Relaxed point defects in WIrRu2 (Cmcm)

Each is one defect in a periodic cell, named by the atoms that it adds and removes. Nearby atoms may have rearranged, and its site needn't be the most stable one. Unless it was free, the lattice is the bulk crystal's, which may come from another functional.

One W vacancy (Ir12Ru24W11), relaxed in r2SCAN:
47
Lattice="0 9.4653 0 -8.2341 -4.7327 0 -2.7447 4.7327 8.7142" pbc="T T T"
Ir -5.475 -1.556 1.089
Ru -6.852 0.775 1.095
Ru -4.104 0.776 1.091
Ru -1.369 0.783 1.087
Ir -8.234 3.166 1.089
W -5.494 3.182 1.102
Ir -2.759 3.177 1.09
Ru -6.865 5.516 1.092
Ru -4.13 5.509 1.087
Ru -1.382 5.507 1.083
W -2.74 7.915 1.077
Ru -6.939 -0.807 3.229
Ru -1.293 3.928 3.225
W -8.233 1.559 3.262
Ir -5.476 1.575 3.277
W -2.735 1.56 3.251
Ru -6.853 3.951 3.271
Ru -4.14 3.966 3.268
Ir -8.238 6.346 3.284
W -5.501 6.29 3.262
Ir -2.754 6.308 3.263
Ru -4.094 8.699 3.268
Ru -1.382 8.687 3.266
Ru -9.61 0.75 5.427
Ru -6.873 0.75 5.415
W -5.489 3.176 5.446
Ir -2.734 3.158 5.422
Ru -6.86 5.504 5.436
Ir -5.489 7.905 5.446
W -2.744 7.912 5.376
Ir -8.245 3.158 5.471
Ru -9.603 5.482 5.465
Ru -4.119 5.504 5.457
W -8.235 7.912 5.517
Ru -4.106 10.215 5.477
W -8.243 1.56 7.642
Ru -6.839 3.966 7.625
Ru -4.125 3.951 7.622
Ir -8.225 6.308 7.63
W -5.478 6.29 7.631
Ir -2.741 6.346 7.609
Ru -9.597 8.687 7.627
Ru -6.885 8.699 7.625
Ir -5.503 11.041 7.616
W -2.746 11.025 7.631
Ru -9.686 3.928 7.668
Ru -4.04 8.659 7.664

One Ru vacancy (Ir12Ru23W12), relaxed in r2SCAN:
47
Lattice="0 9.4653 0 -8.2341 -4.7327 0 -2.7447 4.7327 8.7142" pbc="T T T"
W -8.235 -1.579 1.091
Ir -5.49 -1.575 1.091
Ru -6.871 0.768 1.088
Ru -4.105 0.778 1.089
Ru -1.37 0.768 1.092
Ir -8.23 3.161 1.088
W -5.503 3.169 1.09
Ir -2.743 3.158 1.088
Ru -4.137 5.503 1.085
Ru -1.369 5.504 1.088
W -2.748 7.902 1.086
Ru -6.863 3.99 3.247
Ru -6.867 -0.785 3.263
W -8.236 1.547 3.263
Ir -5.489 1.567 3.274
W -2.749 1.559 3.265
Ru -4.128 3.964 3.277
Ru -1.369 3.962 3.269
Ir -8.216 6.295 3.26
W -5.513 6.28 3.266
Ir -2.744 6.308 3.267
Ru -4.107 8.69 3.272
Ru -1.372 8.695 3.261
Ru -9.596 0.778 5.441
Ir -8.22 3.157 5.442
W -5.489 3.182 5.44
Ru -9.606 5.513 5.449
Ru -4.12 5.518 5.437
Ir -5.487 7.886 5.443
W -2.74 7.906 5.446
Ru -4.107 10.241 5.445
Ru -6.874 0.779 5.451
Ir -2.733 3.163 5.453
Ru -6.854 5.512 5.453
W -8.237 7.907 5.451
W -8.258 1.55 7.626
Ru -9.609 3.947 7.618
Ru -6.85 3.957 7.623
Ru -4.117 3.965 7.633
Ir -8.234 6.301 7.626
W -5.494 6.291 7.628
Ir -2.726 6.295 7.634
Ru -9.609 8.722 7.645
Ru -6.876 8.696 7.623
Ru -4.113 8.696 7.617
Ir -5.489 11.041 7.618
W -2.747 11.015 7.628

One Ir vacancy (Ir11Ru24W12), relaxed in r2SCAN:
47
Lattice="0 9.4653 0 -8.2341 -4.7327 0 -2.7447 4.7327 8.7142" pbc="T T T"
Ir -5.488 -1.575 1.09
W -8.234 -1.538 1.089
Ru -6.868 0.79 1.09
Ru -4.108 0.768 1.09
Ru -1.371 0.761 1.087
W -5.495 3.189 1.088
Ir -2.746 3.157 1.089
Ru -6.864 5.494 1.092
Ru -4.126 5.5 1.089
Ru -1.367 5.523 1.089
W -2.739 7.922 1.09
Ru -6.89 3.946 3.247
Ru -1.345 8.678 3.246
Ru -6.868 -0.771 3.273
W -8.235 1.571 3.273
Ir -5.498 1.58 3.267
W -2.749 1.559 3.265
Ru -4.12 3.959 3.27
Ru -1.365 3.961 3.268
Ir -8.235 6.302 3.256
W -5.486 6.291 3.268
Ir -2.737 6.309 3.277
Ru -4.116 8.692 3.278
Ru -6.875 0.774 5.445
W -5.489 3.176 5.446
Ir -2.745 3.154 5.438
Ru -9.618 5.496 5.442
Ru -6.853 5.493 5.442
W -8.24 7.905 5.448
Ir -5.489 7.886 5.446
W -2.739 7.905 5.445
Ru -4.104 10.24 5.447
Ru -9.595 0.763 5.451
Ir -8.234 3.154 5.454
Ru -4.126 5.493 5.451
W -8.23 1.559 7.628
Ru -4.089 3.946 7.646
Ru -9.613 3.961 7.624
Ru -6.859 3.959 7.623
Ir -8.242 6.309 7.615
W -5.493 6.291 7.625
Ir -2.744 6.302 7.637
Ru -9.634 8.678 7.646
Ru -6.863 8.692 7.615
Ru -4.111 8.695 7.62
Ir -5.481 11.045 7.626
W -2.743 11.037 7.62
